Relaxed structures: F-43m CdS(110) on P-3m1 TiS2(0001)

4 cells of CdS(110) on 10 of TiS2(0001), with [001] along [1-100]; the film is strained by +2.9% and +0.8% in the plane and −1.8% along its normal. The learned potential PET-MAD placed the film on the substrate, for up to three pairs of terminations. DFT then relaxed up to 6 Å on each side of the interface, with the rest of the substrate held and the rest of the film rigid, and the same atoms of each slab alone.

The strained slab of F-43m CdS(110) alone (44 Cd and 44 S atoms), relaxed in r2SCAN+rVV10:
88
Lattice="0 5.9101 0 -17.0609 0 0 0 0 33.6" pbc="T T F"
S -15.528 3.097 6.524
S -11.263 3.095 6.525
S -6.998 3.095 6.524
S -2.733 3.095 6.524
Cd -13.396 4.187 7.134
Cd -9.131 4.185 7.134
Cd -4.865 4.186 7.133
Cd -0.601 4.186 7.133
Cd -15.53 1.633 8.567
Cd -11.264 1.632 8.568
Cd -6.998 1.632 8.568
Cd -2.734 1.636 8.571
S -13.398 0.226 8.707
S -9.132 0.225 8.706
S -4.867 0.225 8.706
S -0.602 0.226 8.705
S -15.531 3.167 10.669
S -11.265 3.167 10.669
S -7 3.167 10.669
S -2.735 3.167 10.669
Cd -13.399 4.584 10.749
Cd -9.133 4.584 10.748
Cd -4.868 4.584 10.748
Cd -0.602 4.585 10.747
S -13.399 0.25 12.727
S -9.134 0.25 12.727
S -4.869 0.25 12.727
S -0.604 0.25 12.727
Cd -15.532 1.67 12.727
Cd -11.267 1.67 12.727
Cd -7.002 1.67 12.727
Cd -2.736 1.67 12.727
S -15.532 3.205 14.763
S -11.267 3.205 14.763
S -7.002 3.205 14.763
S -2.736 3.205 14.763
Cd -13.399 4.625 14.763
Cd -9.134 4.625 14.763
Cd -4.869 4.625 14.763
Cd -0.604 4.625 14.763
S -13.399 0.25 16.799
S -9.134 0.25 16.799
S -4.869 0.25 16.799
S -0.604 0.25 16.799
Cd -15.532 1.67 16.799
Cd -11.267 1.67 16.799
Cd -7.002 1.67 16.799
Cd -2.736 1.67 16.799
S -15.532 3.205 18.835
S -11.267 3.205 18.835
S -7.002 3.205 18.835
S -2.736 3.205 18.835
Cd -13.399 4.625 18.835
Cd -9.134 4.625 18.835
Cd -4.869 4.625 18.835
Cd -0.604 4.625 18.835
S -13.399 0.25 20.871
S -9.134 0.25 20.871
S -4.869 0.25 20.871
S -0.604 0.25 20.871
Cd -15.532 1.67 20.871
Cd -11.267 1.67 20.871
Cd -7.002 1.67 20.871
Cd -2.736 1.67 20.871
Cd -13.396 4.582 22.848
Cd -9.131 4.582 22.848
Cd -4.865 4.582 22.848
Cd -0.6 4.582 22.848
S -15.528 3.165 22.934
S -11.263 3.165 22.934
S -6.997 3.165 22.934
S -2.732 3.165 22.934
S -13.393 0.22 24.895
S -9.128 0.22 24.895
S -4.863 0.22 24.895
S -0.598 0.22 24.895
Cd -15.526 1.626 25.032
Cd -11.261 1.626 25.032
Cd -6.995 1.626 25.032
Cd -2.73 1.626 25.032
Cd -13.392 4.177 26.465
Cd -9.126 4.177 26.465
Cd -4.861 4.177 26.465
Cd -0.596 4.177 26.465
S -15.523 3.087 27.076
S -11.258 3.087 27.076
S -6.993 3.087 27.076
S -2.727 3.087 27.076
